Relaxed structures: I41/amd Sn(110) on Pnma Ni2Si(100)

10 cells of Sn(110) on 5 of Ni2Si(100), with [1-10] along [011]; the film is strained by +3.4% and −4.8% in the plane and +1.1% along its normal. The learned potential PET-MAD placed the film on the substrate, for up to three pairs of terminations. DFT then relaxed up to 6 Å on each side of the interface, with the rest of the substrate held and the rest of the film rigid, and the same atoms of each slab alone.

The interface (Ni100Si50Sn60), relaxed in r2SCAN+rVV10:
210
Lattice="3.698 6.9961 0 -14.7919 6.9961 0 0 0 38.4" pbc="T T F"
Ni -13.868 7.453 7.601
Ni -10.17 7.453 7.601
Ni -6.472 7.453 7.601
Ni -2.774 7.453 7.601
Ni 0.924 7.453 7.601
Si -2.773 2.733 7.686
Si 0.924 2.733 7.686
Si -10.169 9.729 7.686
Si -6.471 9.729 7.686
Si -2.773 9.729 7.686
Si -12.019 6.284 8.066
Si -8.321 6.284 8.066
Si -4.623 6.284 8.066
Si -0.925 6.284 8.066
Si 2.773 6.284 8.066
Ni -8.321 3.982 8.196
Ni -4.623 3.982 8.196
Ni -0.925 3.982 8.196
Ni -12.019 10.978 8.196
Ni -8.321 10.978 8.196
Ni -0.925 1.614 8.758
Ni -12.019 8.61 8.758
Ni -8.321 8.61 8.758
Ni -4.623 8.61 8.758
Ni -0.925 8.61 8.758
Ni -10.169 5.438 9.158
Ni -6.471 5.438 9.158
Ni -2.773 5.438 9.158
Ni 0.925 5.438 9.158
Ni -10.169 12.434 9.158
Si -13.866 7.743 9.919
Si -10.168 7.743 9.919
Si -6.47 7.743 9.919
Si -2.772 7.743 9.919
Si 0.926 7.743 9.919
Ni -2.773 3.05 9.958
Ni 0.925 3.05 9.958
Ni -10.169 10.046 9.958
Ni -6.471 10.046 9.958
Ni -2.773 10.046 9.958
Si -8.319 4.261 10.465
Si -4.621 4.261 10.465
Si -0.923 4.261 10.465
Ni -12.018 6.555 10.544
Ni -8.32 6.555 10.544
Ni -4.622 6.555 10.544
Ni -0.924 6.555 10.544
Ni 2.774 6.555 10.544
Si -12.017 11.257 10.465
Si -8.319 11.257 10.465
Ni -0.925 1.965 11.252
Ni -12.019 8.961 11.252
Ni -8.321 8.961 11.252
Ni -4.623 8.961 11.252
Ni -0.925 8.961 11.252
Ni -10.17 4.97 11.656
Ni -6.472 4.97 11.656
Ni -2.774 4.97 11.656
Ni 0.924 4.97 11.656
Ni -10.17 11.967 11.656
Ni -13.868 7.411 12.228
Ni -10.17 7.411 12.228
Ni -6.472 7.411 12.228
Ni -2.774 7.411 12.228
Ni 0.924 7.411 12.228
Si -2.773 2.7 12.435
Si 0.924 2.7 12.435
Si -10.169 9.696 12.435
Si -6.471 9.696 12.435
Si -2.773 9.696 12.435
Si -12.018 6.198 12.838
Si -8.32 6.198 12.838
Si -4.622 6.198 12.838
Si -0.924 6.198 12.838
Si 2.773 6.198 12.838
Ni -4.622 3.917 13.025
Ni -0.924 3.917 13.025
Ni -12.018 10.913 13.025
Ni -8.32 10.913 13.025
Ni -4.622 10.913 13.025
Ni -0.923 1.411 13.699
Ni -12.014 8.403 13.703
Ni -8.319 8.4 13.713
Ni -4.622 8.397 13.712
Ni -0.94 8.404 13.696
Ni -10.167 5.601 14.09
Ni -6.466 5.626 14.096
Ni -2.77 5.622 14.113
Ni 0.921 5.591 14.109
Ni -10.179 12.586 14.094
Ni -6.475 3.1 14.678
Ni -2.767 3.1 14.68
Ni 0.925 3.08 14.673
Ni -10.175 10.06 14.682
Ni -6.476 10.07 14.67
Si -13.873 7.807 14.978
Si -10.172 7.803 15.009
Si -6.471 7.809 15.03
Si -2.773 7.829 15.03
Si 0.919 7.82 14.956
Si -8.324 4.297 15.285
Si -4.608 4.323 15.291
Si -0.923 4.303 15.307
Si -12.033 11.276 15.302
Si -8.329 11.264 15.297
Ni -12.031 6.559 15.54
Ni -8.328 6.57 15.582
Ni -4.608 6.585 15.606
Ni -0.921 6.582 15.583
Ni 2.759 6.569 15.56
Ni -0.906 2.085 16.125
Ni -12.032 9.033 16.147
Ni -4.639 9.061 16.145
Ni -0.92 9.089 16.098
Ni -8.307 9.045 16.16
Ni -10.197 4.992 16.453
Ni -6.461 5.044 16.463
Ni -2.738 5.037 16.525
Ni 0.902 4.987 16.523
Ni -10.179 11.965 16.466
Ni -13.879 7.401 17.227
Ni 0.901 7.438 17.195
Ni -10.183 7.419 17.27
Ni -6.458 7.454 17.299
Ni -2.754 7.464 17.298
Si -2.767 2.741 17.438
Si -2.753 9.776 17.433
Si -10.176 9.704 17.515
Si 0.902 2.692 17.561
Si -6.474 9.747 17.584
Ni -8.307 4.001 17.678
Ni -4.593 4.022 17.72
Ni -12.043 10.928 17.735
Ni -0.937 3.949 17.848
Si -12.032 6.21 17.842
Ni -8.338 10.93 17.774
Si -0.904 6.224 17.913
Si 2.722 6.205 17.87
Si -8.322 6.269 17.91
Si -4.582 6.297 17.939
Ni -0.954 1.472 18.547
Ni -0.903 8.638 18.538
Ni -12.008 8.537 18.637
Ni -4.624 8.637 18.641
Ni -8.341 8.527 18.65
Ni -10.164 5.203 18.857
Ni -6.459 5.274 18.891
Ni -10.202 12.227 18.872
Ni 0.947 5.128 19.022
Ni -2.743 5.338 19.037
Sn -13.869 7.481 20.044
Sn 0.815 7.514 19.999
Sn -6.412 7.503 20.145
Sn -2.712 7.878 20.142
Sn -4.67 3.901 20.228
Sn -10.265 7.384 20.182
Sn -11.8 10.683 20.225
Sn -4.564 10.852 20.176
Sn -1.084 3.317 20.31
Sn -8.369 11.073 20.315
Sn 0.706 5.047 21.81
Sn -2.519 5.598 21.898
Sn -8.455 8.752 22.183
Sn -2.651 1.786 22.598
Sn -11.59 5.926 22.58
Sn -5.745 2.75 22.695
Sn -5.078 7.037 22.729
Sn 0.103 0.414 22.802
Sn -8.935 4.448 22.883
Sn -11.342 9.874 22.949
Sn -7.869 6.62 24.486
Sn -10.398 12.076 24.546
Sn 0.772 2.588 24.568
Sn 1.352 6.398 24.611
Sn -4.575 9.199 24.631
Sn -2.077 3.791 24.675
Sn -5.002 4.87 24.703
Sn -1.489 7.622 24.707
Sn -7.575 10.571 24.688
Sn -10.776 7.659 24.815
Sn -0.996 1.119 26.691
Sn -3.955 2.519 26.691
Sn -6.913 3.918 26.691
Sn -9.872 5.317 26.691
Sn -0.627 5.317 26.691
Sn -12.83 6.716 26.691
Sn -3.585 6.716 26.691
Sn -6.543 8.116 26.691
Sn -9.502 9.515 26.691
Sn -12.46 10.914 26.691
Sn -0.808 3.221 28.864
Sn -3.767 4.62 28.864
Sn -6.725 6.019 28.864
Sn 2.52 6.019 28.864
Sn -9.684 7.419 28.864
Sn -0.439 7.418 28.864
Sn -12.642 8.818 28.864
Sn -3.397 8.818 28.864
Sn -6.355 10.217 28.864
Sn -9.314 11.616 28.864
Sn -2.472 1.817 30.873
Sn -5.431 3.217 30.873
Sn -8.389 4.616 30.873
Sn 0.856 4.616 30.873
Sn -11.348 6.015 30.873
Sn -2.102 6.015 30.873
Sn -14.306 7.414 30.873
Sn -5.061 7.414 30.873
Sn -8.019 8.814 30.873
Sn -10.978 10.213 30.873

The strained slab of I41/amd Sn(110) alone (Sn60), relaxed in r2SCAN+rVV10:
60
Lattice="3.698 6.9961 0 -14.7919 6.9961 0 0 0 24" pbc="T T F"
Sn -1.27 3.963 6.831
Sn -4.228 5.363 6.83
Sn -7.188 6.762 6.83
Sn 2.058 6.761 6.83
Sn -10.145 8.16 6.83
Sn -0.9 8.16 6.83
Sn -13.104 9.561 6.83
Sn -3.859 9.561 6.83
Sn -6.817 10.959 6.831
Sn -9.775 12.359 6.83
Sn -2.414 2.054 8.766
Sn -5.372 3.454 8.765
Sn -8.331 4.853 8.766
Sn 0.914 4.853 8.766
Sn -11.288 6.252 8.766
Sn -2.044 6.252 8.766
Sn -14.247 7.652 8.765
Sn -5.002 7.652 8.765
Sn -7.961 9.05 8.767
Sn -10.918 10.45 8.765
Sn 0.281 2.915 10.997
Sn -2.678 4.314 10.997
Sn -5.636 5.713 10.997
Sn -8.595 7.113 10.998
Sn 0.651 7.113 10.997
Sn -11.553 8.512 10.997
Sn -2.308 8.512 10.997
Sn -5.266 9.911 10.997
Sn -8.225 11.311 10.997
Sn -11.183 12.71 10.997
Sn -1.016 1.12 12.993
Sn -3.974 2.519 12.993
Sn -6.932 3.918 12.993
Sn -9.891 5.317 12.993
Sn -0.646 5.317 12.993
Sn -12.849 6.717 12.993
Sn -3.604 6.717 12.993
Sn -6.563 8.116 12.993
Sn -9.521 9.515 12.993
Sn -12.479 10.914 12.993
Sn -0.828 3.221 15.166
Sn -3.786 4.621 15.166
Sn -6.745 6.02 15.166
Sn 2.5 6.02 15.166
Sn -9.703 7.419 15.166
Sn -0.458 7.419 15.166
Sn -12.661 8.818 15.166
Sn -3.416 8.818 15.166
Sn -6.375 10.217 15.166
Sn -9.333 11.617 15.166
Sn -2.491 1.818 17.175
Sn -5.45 3.217 17.175
Sn -8.408 4.617 17.175
Sn 0.837 4.617 17.175
Sn -11.367 6.016 17.175
Sn -2.122 6.016 17.175
Sn -14.325 7.415 17.175
Sn -5.08 7.415 17.175
Sn -8.038 8.814 17.175
Sn -10.997 10.213 17.175

The interface (Ni100Si50Sn60), relaxed in r2SCAN+rVV10:
210
Lattice="3.698 6.9961 0 -14.7919 6.9961 0 0 0 38.4" pbc="T T F"
Ni -10.169 4.843 7.421
Ni -6.471 4.843 7.421
Ni -2.773 4.843 7.421
Ni 0.925 4.843 7.421
Ni -10.169 11.839 7.421
Ni -13.865 7.342 8.04
Ni -10.167 7.342 8.04
Ni -6.47 7.342 8.04
Ni -2.771 7.342 8.04
Ni 0.927 7.342 8.04
Si -2.771 2.627 8.074
Si 0.927 2.627 8.074
Si -12.016 6.073 8.126
Si -8.318 6.073 8.126
Si -4.62 6.073 8.126
Si -0.922 6.073 8.126
Si 2.776 6.073 8.126
Si -10.167 9.623 8.074
Si -6.469 9.623 8.074
Si -2.771 9.623 8.074
Ni -4.621 3.864 8.732
Ni -0.923 3.864 8.732
Ni -12.017 10.86 8.732
Ni -8.319 10.86 8.732
Ni -4.621 10.86 8.732
Ni -0.923 1.465 9.199
Ni -12.017 8.461 9.199
Ni -8.319 8.461 9.199
Ni -4.621 8.461 9.199
Ni -0.923 8.461 9.199
Ni -10.167 5.466 9.723
Ni -6.469 5.466 9.723
Ni -2.771 5.466 9.723
Ni 0.927 5.466 9.723
Ni -10.167 12.462 9.723
Ni -2.773 3.023 10.365
Ni 0.925 3.023 10.365
Si -13.865 7.728 10.402
Si -10.167 7.728 10.402
Si -6.469 7.728 10.402
Si -2.771 7.728 10.402
Si 0.927 7.728 10.402
Ni -10.169 10.019 10.365
Ni -6.471 10.019 10.365
Ni -2.773 10.019 10.365
Si -8.319 4.254 10.964
Si -4.621 4.254 10.964
Si -0.923 4.254 10.964
Si -12.017 11.25 10.964
Si -8.319 11.25 10.964
Ni -12.017 6.543 11.05
Ni -8.319 6.543 11.05
Ni -4.621 6.543 11.05
Ni -0.923 6.543 11.05
Ni 2.775 6.543 11.05
Ni -0.926 1.973 11.695
Ni -12.02 8.969 11.695
Ni -8.322 8.969 11.695
Ni -4.624 8.969 11.695
Ni -0.926 8.969 11.695
Ni -10.17 4.97 12.137
Ni -6.472 4.97 12.137
Ni -2.774 4.97 12.137
Ni 0.924 4.97 12.137
Ni -10.17 11.966 12.137
Ni -13.867 7.415 12.716
Ni -10.169 7.415 12.716
Ni -6.471 7.415 12.716
Ni -2.773 7.415 12.716
Ni 0.924 7.415 12.716
Si -2.773 2.7 12.903
Si 0.924 2.7 12.903
Si -10.169 9.696 12.903
Si -6.471 9.696 12.903
Si -2.773 9.696 12.903
Si -12.018 6.198 13.306
Si -8.32 6.198 13.306
Si -4.622 6.198 13.306
Si -0.924 6.198 13.306
Si 2.773 6.198 13.306
Ni -4.622 3.917 13.493
Ni -0.924 3.917 13.493
Ni -12.018 10.913 13.493
Ni -8.32 10.913 13.493
Ni -4.622 10.913 13.493
Ni -0.918 1.431 14.144
Ni -12.015 8.423 14.139
Ni -8.329 8.437 14.146
Ni -4.614 8.436 14.132
Ni -0.917 8.432 14.142
Ni 0.929 5.546 14.578
Ni -10.165 5.554 14.586
Ni -6.48 5.551 14.565
Ni -2.766 5.554 14.565
Ni -10.167 12.556 14.574
Ni -6.471 3.08 15.147
Ni 0.93 3.07 15.144
Ni -2.76 3.071 15.171
Ni -10.177 10.069 15.152
Ni -6.469 10.067 15.16
Si -6.47 7.8 15.336
Si -13.864 7.794 15.375
Si -10.177 7.802 15.378
Si -2.766 7.799 15.365
Si 0.934 7.792 15.356
Si -8.328 4.281 15.801
Si -4.615 4.276 15.784
Si -0.908 4.274 15.793
Si -12.017 11.264 15.804
Si -8.325 11.276 15.76
Ni -8.32 6.571 15.943
Ni -4.62 6.56 15.917
Ni 2.776 6.542 15.962
Ni -12.018 6.553 15.973
Ni -0.913 6.559 15.951
Ni -4.6 9.037 16.547
Ni -0.883 2.042 16.571
Ni -12.036 9.043 16.559
Ni -8.342 9.082 16.586
Ni -0.944 9.055 16.561
Ni -6.455 4.934 17.023
Ni -2.767 4.963 17.014
Ni -10.133 11.915 17.028
Ni -10.23 4.892 17.073
Ni 0.935 4.918 17.067
Ni -6.46 7.389 17.543
Ni -10.153 7.338 17.587
Ni -13.891 7.38 17.59
Ni -2.753 7.4 17.588
Ni 0.96 7.366 17.569
Si -2.762 2.646 17.831
Si -6.503 9.661 17.93
Si 0.932 2.647 18.018
Si -10.183 9.59 17.971
Si -2.736 9.661 17.985
Si -12.035 6.119 18.235
Si -8.302 6.086 18.19
Si -0.926 6.126 18.213
Si 2.787 6.149 18.244
Si -4.591 6.15 18.165
Ni -0.937 3.884 18.315
Ni -11.992 10.878 18.332
Ni -4.615 10.859 18.273
Ni -4.582 3.886 18.352
Ni -8.399 10.87 18.525
Ni -12.015 8.337 18.904
Ni -0.829 8.341 18.93
Ni -4.618 8.366 18.936
Ni -0.95 1.391 19.034
Ni -8.296 8.297 18.96
Sn -10.502 11.591 20.287
Sn 0.895 7.071 20.448
Sn -6.454 7.214 20.362
Sn -10.231 7.435 20.438
Sn -2.653 7.88 20.53
Sn -1.989 3.393 20.561
Sn -4.953 4.595 20.721
Sn -13.734 8.473 20.711
Sn -4.796 10.278 20.689
Sn -7.93 10.005 20.892
Sn -10.057 5.206 22.369
Sn -0.318 4.975 22.462
Sn -12.43 10.502 22.534
Sn -3.806 2.017 22.639
Sn -3.261 6.069 22.661
Sn -12.881 6.239 22.653
Sn -6.543 3.335 22.829
Sn -0.92 0.641 22.86
Sn -9.791 9.077 22.898
Sn -5.763 7.809 23.129
Sn -0.574 2.859 24.774
Sn 2.723 5.431 24.83
Sn -6.567 5.55 24.81
Sn -9.362 6.875 24.841
Sn -0.161 6.879 24.822
Sn -12.536 8.396 24.763
Sn -9.195 11.224 24.847
Sn -3.432 4.003 24.882
Sn -3.053 8.15 24.885
Sn -6.392 10.043 24.864
Sn -2.358 1.444 26.862
Sn -5.317 2.843 26.862
Sn -8.275 4.242 26.862
Sn 0.97 4.242 26.862
Sn -11.233 5.641 26.862
Sn -1.988 5.641 26.862
Sn -14.192 7.04 26.862
Sn -4.947 7.04 26.862
Sn -7.905 8.44 26.862
Sn -10.864 9.839 26.862
Sn 0.788 2.146 29.035
Sn -2.17 3.545 29.035
Sn -5.129 4.944 29.035
Sn -8.087 6.343 29.035
Sn 1.158 6.343 29.035
Sn -11.045 7.743 29.035
Sn -1.801 7.743 29.035
Sn -4.759 9.142 29.035
Sn -7.717 10.541 29.035
Sn -10.676 11.94 29.035
Sn -0.876 0.742 31.044
Sn -3.834 2.142 31.044
Sn -6.793 3.541 31.044
Sn -9.751 4.94 31.044
Sn -0.506 4.94 31.044
Sn -12.709 6.339 31.044
Sn -3.464 6.339 31.044
Sn -6.423 7.739 31.044
Sn -9.381 9.138 31.044
Sn -12.339 10.537 31.044

The interface (Ni100Si50Sn60), relaxed in r2SCAN+rVV10:
210
Lattice="3.698 6.9961 0 -14.7919 6.9961 0 0 0 38.4" pbc="T T F"
Ni -0.922 1.722 7.432
Ni -12.016 8.718 7.432
Ni -8.318 8.718 7.432
Ni -4.62 8.718 7.432
Ni -0.922 8.718 7.432
Ni -10.168 4.984 7.717
Ni -6.47 4.984 7.717
Ni -2.772 4.984 7.717
Ni 0.926 4.984 7.717
Ni -10.168 11.981 7.717
Si -2.772 2.739 8.268
Si 0.926 2.739 8.268
Si -10.168 9.735 8.268
Si -6.47 9.735 8.268
Si -2.772 9.735 8.268
Si -12.017 6.193 8.363
Si -8.319 6.193 8.363
Si -4.62 6.193 8.363
Si -0.922 6.193 8.363
Si 2.776 6.193 8.363
Ni -13.866 7.433 8.482
Ni -10.168 7.433 8.482
Ni -6.47 7.433 8.482
Ni -2.772 7.433 8.482
Ni 0.926 7.433 8.482
Ni -4.62 3.917 8.973
Ni -0.922 3.918 8.973
Ni -12.016 10.914 8.973
Ni -8.318 10.914 8.973
Ni -4.62 10.914 8.973
Ni -0.923 1.501 9.749
Ni -12.017 8.497 9.749
Ni -8.319 8.497 9.749
Ni -4.621 8.497 9.749
Ni -0.923 8.497 9.749
Ni -10.167 5.511 10.073
Ni -6.469 5.511 10.073
Ni -2.771 5.511 10.073
Ni 0.927 5.511 10.073
Ni -10.167 12.507 10.073
Ni -2.772 3.04 10.635
Ni 0.925 3.04 10.635
Ni -10.168 10.037 10.635
Ni -6.47 10.037 10.635
Ni -2.772 10.037 10.635
Si -13.866 7.736 10.86
Si -10.168 7.736 10.86
Si -6.47 7.736 10.86
Si -2.772 7.736 10.86
Si 0.926 7.736 10.86
Si -8.319 4.264 11.241
Si -4.621 4.264 11.241
Si -0.923 4.264 11.241
Si -12.017 11.26 11.241
Si -8.319 11.26 11.241
Ni -12.017 6.542 11.494
Ni -8.319 6.542 11.494
Ni -4.621 6.542 11.494
Ni -0.923 6.542 11.494
Ni 2.775 6.542 11.494
Ni -0.926 2.028 12.117
Ni -12.02 9.024 12.117
Ni -8.322 9.024 12.117
Ni -4.624 9.024 12.117
Ni -0.926 9.024 12.117
Ni -10.169 4.943 12.503
Ni -6.471 4.943 12.503
Ni -2.773 4.943 12.503
Ni 0.925 4.943 12.503
Ni -10.169 11.939 12.503
Ni -13.867 7.415 13.133
Ni -10.169 7.415 13.133
Ni -6.471 7.415 13.133
Ni -2.773 7.415 13.133
Ni 0.924 7.415 13.133
Si -2.773 2.7 13.319
Si 0.924 2.7 13.319
Si -10.169 9.696 13.319
Si -6.471 9.696 13.319
Si -2.773 9.696 13.319
Si -12.019 6.19 13.729
Si -8.325 6.188 13.732
Si -4.62 6.187 13.726
Si -0.922 6.193 13.732
Si 2.775 6.193 13.725
Ni -4.624 3.902 13.928
Ni -0.923 3.912 13.936
Ni -12.018 10.911 13.932
Ni -8.325 10.905 13.933
Ni -4.624 10.903 13.932
Ni -0.941 1.417 14.559
Ni -12.025 8.427 14.55
Ni -8.323 8.425 14.551
Ni -4.611 8.421 14.557
Ni -0.912 8.411 14.574
Ni -6.469 5.537 14.935
Ni -2.773 5.552 14.944
Ni 0.937 5.577 14.95
Ni -10.171 12.551 14.947
Ni -10.185 5.532 14.951
Ni -6.466 3.072 15.604
Ni -2.768 3.083 15.592
Ni 0.92 3.1 15.58
Ni -10.178 10.079 15.596
Ni -6.478 10.057 15.598
Si -13.865 7.806 15.818
Si -10.188 7.792 15.802
Si -6.479 7.776 15.808
Si -2.767 7.783 15.871
Si 0.935 7.803 15.918
Si -8.326 4.267 16.213
Si -4.615 4.282 16.204
Si -0.925 4.285 16.224
Si -12.024 11.292 16.212
Si -8.326 11.26 16.222
Ni -8.338 6.557 16.306
Ni -4.625 6.569 16.328
Ni -12.029 6.564 16.351
Ni -0.913 6.563 16.356
Ni 2.791 6.575 16.364
Ni -0.876 2.028 17.015
Ni -8.356 8.987 17.014
Ni -4.633 9.012 17.017
Ni -0.925 8.977 17.043
Ni -12.054 9.051 17.006
Ni -10.18 5.019 17.412
Ni -6.494 5.085 17.384
Ni -2.763 5.132 17.416
Ni 0.935 5.084 17.403
Ni -10.163 12.035 17.398
Si -2.77 2.842 18.051
Ni -10.235 7.439 18.076
Ni -13.798 7.479 18.13
Ni -6.477 7.503 18.092
Si -10.215 9.713 18.145
Si -6.536 9.814 18.127
Si -2.748 9.826 18.137
Si 0.938 2.778 18.244
Ni -2.844 7.531 18.206
Ni 0.986 7.508 18.244
Ni -4.613 3.964 18.607
Si -12.046 6.107 18.602
Si -8.341 6.247 18.558
Si -4.674 6.173 18.579
Si -0.955 6.266 18.604
Si 2.865 6.276 18.607
Ni -0.901 3.966 18.675
Ni -4.622 10.902 18.703
Ni -12.02 10.997 18.726
Ni -8.401 10.868 18.785
Sn -4.767 8.569 20.029
Sn 0.942 5.198 20.322
Sn -1.751 2.209 20.487
Sn -10.417 6.855 20.637
Sn -13.721 7.94 20.652
Sn -10.363 11.01 20.663
Sn -2.04 7.38 20.79
Sn -7.65 9.476 20.859
Sn -4.897 3.67 21.023
Sn -7.858 5.092 20.968
Sn -3.61 5.747 22.632
Sn 2.58 6.961 22.637
Sn -6.366 7.092 22.622
Sn -12.555 9.896 22.644
Sn -9.1 12.794 22.65
Sn -0.863 4.256 22.719
Sn -6.382 11.326 22.747
Sn -0.076 8.471 22.764
Sn -9.753 8.619 22.813
Sn -3.403 9.805 22.885
Sn -0.465 2.078 24.771
Sn -0.019 6.21 24.839
Sn -9.321 6.368 24.79
Sn -12.337 7.796 24.849
Sn -3.414 3.568 24.865
Sn -6.422 4.972 24.857
Sn -2.943 7.592 24.895
Sn -6.034 9.127 24.86
Sn -8.98 10.565 24.904
Sn -11.863 11.873 24.851
Sn 0.925 3.828 26.864
Sn -2.033 5.227 26.864
Sn -4.992 6.627 26.864
Sn -7.95 8.026 26.864
Sn 1.295 8.026 26.864
Sn -10.908 9.425 26.864
Sn -1.663 9.425 26.864
Sn -4.622 10.824 26.864
Sn -7.58 12.223 26.864
Sn -10.538 13.623 26.864
Sn 0.743 1.732 29.038
Sn -2.215 3.131 29.038
Sn -5.173 4.53 29.038
Sn -8.132 5.93 29.038
Sn 1.113 5.93 29.038
Sn -11.09 7.329 29.038
Sn -1.845 7.329 29.038
Sn -4.804 8.728 29.038
Sn -7.762 10.127 29.038
Sn -10.72 11.527 29.038
Sn -0.551 4.526 31.047
Sn -3.509 5.926 31.047
Sn -6.467 7.325 31.047
Sn 2.778 7.325 31.047
Sn -9.426 8.724 31.047
Sn -0.181 8.724 31.047
Sn -12.384 10.123 31.047
Sn -3.139 10.123 31.047
Sn -6.098 11.522 31.047
Sn -9.056 12.922 31.047
